Relaxed structures: I4/mmm ZrAl3(101) on I4/m Nb4N5(100)

4 cells of ZrAl3(101) on 5 of Nb4N5(100), with [010] along [01-1]; the film is strained by +4.6% and −0.4% in the plane and −1.1% along its normal. The learned potential PET-MAD placed the film on the substrate, for up to three pairs of terminations. DFT then relaxed up to 6 Å on each side of the interface, with the rest of the substrate held and the rest of the film rigid, and the same atoms of each slab alone.

The interface (Al72N100Nb80Zr24), relaxed in r2SCAN+rVV10:
276
Lattice="4.2752 6.8657 0 -17.1006 6.8657 0 0 0 38.4" pbc="T T F"
N 0.006 0.243 6.834
N -12.82 7.109 6.834
N -8.545 7.109 6.834
N -4.27 7.109 6.834
N 0.006 7.109 6.834
N -2.136 2.215 7.45
N -14.961 9.081 7.45
N -10.686 9.081 7.45
N -6.411 9.081 7.45
N -2.136 9.081 7.45
Nb -4.274 2.068 7.556
Nb 0.002 2.068 7.556
Nb -12.824 8.934 7.556
Nb -8.549 8.934 7.556
Nb -4.274 8.934 7.556
N -8.545 4.16 7.863
N -4.27 4.16 7.863
N 0.005 4.16 7.863
N -12.82 11.026 7.863
N -8.545 11.026 7.863
Nb -6.41 4.11 8.309
Nb -2.135 4.11 8.309
Nb 2.14 4.11 8.309
Nb -10.685 10.976 8.309
Nb -6.41 10.976 8.309
Nb -12.822 6.165 8.398
Nb -8.547 6.165 8.398
Nb -4.272 6.165 8.398
Nb 0.003 6.165 8.398
Nb -12.822 13.03 8.398
N -14.96 6.191 8.785
N -10.685 6.191 8.785
N -6.41 6.191 8.785
N -2.135 6.191 8.785
N 2.14 6.191 8.785
N 0.003 1.345 9.41
N -12.822 8.21 9.41
N -8.547 8.21 9.41
N -4.272 8.21 9.41
N 0.003 8.21 9.41
Nb -2.135 1.403 9.466
Nb -14.96 8.269 9.466
Nb -10.685 8.269 9.466
Nb -6.41 8.269 9.466
Nb -2.135 8.269 9.466
N -6.412 3.462 10.104
N -2.137 3.462 10.104
N 2.138 3.462 10.104
N -10.688 10.328 10.104
N -6.412 10.328 10.104
N -12.825 5.558 10.762
N -8.55 5.558 10.762
N -4.275 5.558 10.762
N 0 5.558 10.762
N -12.825 12.424 10.762
Nb -10.686 5.507 10.901
Nb -6.411 5.507 10.901
Nb -2.135 5.507 10.901
Nb 2.14 5.507 10.901
Nb -10.686 12.373 10.901
Nb 0 0.711 11.576
N -14.963 7.505 11.571
N -10.688 7.505 11.571
N -6.413 7.505 11.571
N -2.138 7.505 11.571
N 2.137 7.505 11.571
Nb -12.825 7.577 11.576
Nb -8.55 7.577 11.576
Nb -4.275 7.577 11.576
Nb 0 7.577 11.576
Nb -6.413 2.712 12.068
Nb -2.138 2.712 12.068
Nb -14.963 9.578 12.068
Nb -10.688 9.578 12.068
Nb -6.413 9.578 12.068
N -4.275 2.798 12.229
N 0 2.798 12.229
N -12.825 9.663 12.229
N -8.55 9.663 12.229
N -4.275 9.663 12.229
Nb -8.55 4.917 12.831
Nb -4.275 4.917 12.831
Nb 0 4.917 12.831
Nb -12.825 11.783 12.831
Nb -8.55 11.783 12.831
N -10.688 4.756 12.917
N -6.413 4.756 12.917
N -2.138 4.756 12.917
N 2.138 4.756 12.917
N -10.688 11.622 12.917
N 0 0 13.552
N -12.826 6.866 13.552
N -8.55 6.866 13.552
N -4.275 6.866 13.552
N 0 6.866 13.552
N -2.138 2.109 14.187
N -14.963 8.975 14.187
N -10.688 8.975 14.187
N -6.413 8.975 14.187
N -2.138 8.975 14.187
Nb -4.275 1.949 14.273
Nb 0 1.949 14.273
Nb -12.825 8.814 14.273
Nb -8.55 8.814 14.273
Nb -4.275 8.814 14.273
N -8.544 4.08 14.874
N -4.288 4.087 14.888
N -0.008 4.057 14.863
N -12.804 10.907 14.867
N -8.551 10.934 14.88
Nb -2.161 4.176 14.978
Nb 2.15 4.173 14.965
Nb -10.663 11.028 15.021
Nb -6.424 11.065 14.976
Nb -6.404 4.168 15.052
Nb -12.807 6.143 15.514
Nb -0.041 6.142 15.515
Nb -8.543 6.177 15.53
Nb -4.231 6.179 15.541
Nb -12.88 12.967 15.503
N 2.103 6.237 15.614
N -10.7 6.276 15.569
N -14.983 6.182 15.684
N -6.386 6.255 15.653
N -2.143 6.267 15.654
Nb -2.204 1.432 16.216
Nb -14.972 8.244 16.227
N -0.043 1.273 16.327
N -12.783 8.223 16.277
N -4.271 8.246 16.344
Nb -10.565 8.34 16.261
Nb -6.475 8.295 16.259
Nb -2.113 8.482 16.305
N -0.024 8.148 16.407
N -8.529 8.204 16.434
N -2.136 3.435 16.899
N 2.084 3.377 16.882
N -6.409 10.33 16.903
N -10.679 10.251 17.025
N -6.383 3.444 17.11
Nb -6.469 5.348 17.622
Nb 2.1 5.272 17.588
Nb -10.577 5.412 17.582
Nb -2.119 5.382 17.668
N -12.822 5.612 17.66
N 0.005 5.579 17.654
N -8.526 5.669 17.713
N -4.304 5.697 17.699
Nb -10.738 12.187 17.738
N -12.871 12.341 17.669
Nb -12.932 7.676 18.219
Nb 0.077 0.715 18.298
N -14.985 7.431 18.352
N -10.707 7.528 18.373
N 2.108 7.45 18.446
N -6.425 7.576 18.389
N -2.13 7.587 18.4
Nb -4.214 7.809 18.371
Nb -0.103 7.576 18.6
Nb -2.163 2.8 18.78
Nb -8.561 7.642 18.787
Nb -14.963 9.515 18.765
Nb -6.326 9.797 18.83
Nb -10.689 9.664 19.046
N -4.255 9.861 19.017
N -0.03 2.532 19.244
N -4.226 2.678 19.277
Nb -6.459 2.753 19.393
N -12.863 9.42 19.353
N -8.466 9.69 19.405
Nb -4.139 4.678 19.516
Nb -0.129 4.731 19.636
N -10.729 4.953 19.643
Nb -8.709 11.67 19.613
N 2.086 4.687 19.665
Nb -12.814 11.512 19.707
N -2.149 4.767 19.757
N -6.292 4.948 19.839
Nb -8.559 4.985 19.781
N -10.774 11.767 19.876
Al 2.306 6.611 20.233
Al -10.853 6.771 20.268
Al -6.339 6.88 20.326
Al -4.611 9.231 20.875
Al -0.616 2.323 21.145
Al 1.883 3.473 21.223
Al -7.721 9.34 21.272
Al -4.094 2.379 21.425
Al -0.015 6.663 21.46
Zr -13.012 8.559 21.545
Al -2.166 5.183 21.688
Al -10.26 8.773 21.934
Zr -10.892 11.732 22.071
Zr -4.971 4.962 22.235
Al -12.429 5.33 22.182
Zr -2.51 8.237 22.262
Al -15.893 7.887 22.549
Al -7.599 4.24 22.588
Al -13.653 11.437 22.714
Al -5.351 7.706 22.84
Zr -8.093 7.112 22.937
Zr 2.533 7.371 22.997
Zr -5.961 10.587 23.122
Zr 0.297 4.05 23.206
Al -2.568 3.419 23.656
Al -10.973 6.854 23.688
Al -8.849 10.176 23.759
Al -0.389 6.887 23.944
Al -13.907 6.565 24.033
Al -11.795 9.781 24.031
Al -5.351 2.911 24.128
Al -3.26 6.308 24.139
Al -14.561 9.342 24.426
Al -12.372 12.839 24.503
Al -6.11 5.799 24.604
Al -3.897 9.267 24.592
Al -0.293 1.918 24.999
Al -8.904 5.331 25.009
Al 1.857 5.404 25.04
Al -6.756 8.705 25.03
Al -3.177 1.493 25.577
Al -11.743 4.881 25.56
Al -1.112 4.86 25.604
Al -9.606 8.284 25.586
Zr -10.387 11.326 26.034
Zr -4.001 4.443 26.093
Zr -12.515 7.907 26.08
Zr -1.861 7.898 26.097
Al -6.73 3.885 26.509
Al -15.281 7.318 26.509
Al -4.593 7.318 26.509
Al -13.143 10.751 26.509
Zr 1.204 3.324 26.941
Zr -7.346 6.757 26.941
Zr 3.342 6.757 26.941
Zr -5.208 10.19 26.941
Al -1.763 2.92 27.44
Al -10.313 6.353 27.44
Al 0.374 6.353 27.44
Al -8.176 9.786 27.44
Al -4.611 2.446 28.028
Al -13.162 5.879 28.028
Al -2.474 5.879 28.028
Al -11.024 9.312 28.028
Al -5.253 5.336 28.493
Al -13.803 8.769 28.493
Al -3.115 8.769 28.493
Al -11.665 12.202 28.493
Al 0.522 1.349 28.848
Al -8.028 4.781 28.848
Al 2.66 4.781 28.848
Al -5.89 8.214 28.848
Al -0.286 4.351 29.217
Al -8.836 7.784 29.217
Al 1.852 7.784 29.217
Al -6.699 11.217 29.217
Zr -3.2 3.906 29.995
Zr -11.75 7.339 29.995
Zr -1.062 7.339 29.995
Zr -9.613 10.772 29.995
Al -6.018 3.429 30.522
Al -14.568 6.862 30.522
Al -3.881 6.862 30.522
Al -12.431 10.295 30.522
Zr -6.651 6.31 30.751
Zr -15.201 9.743 30.751
Zr -4.514 9.743 30.751
Zr -13.064 13.176 30.751
Al -0.842 2.3 31.081
Al -9.392 5.733 31.081
Al 1.296 5.733 31.081
Al -7.255 9.166 31.081
Al -3.163 1.401 31.717
Al -11.713 4.834 31.717
Al -1.025 4.834 31.717
Al -9.575 8.267 31.717
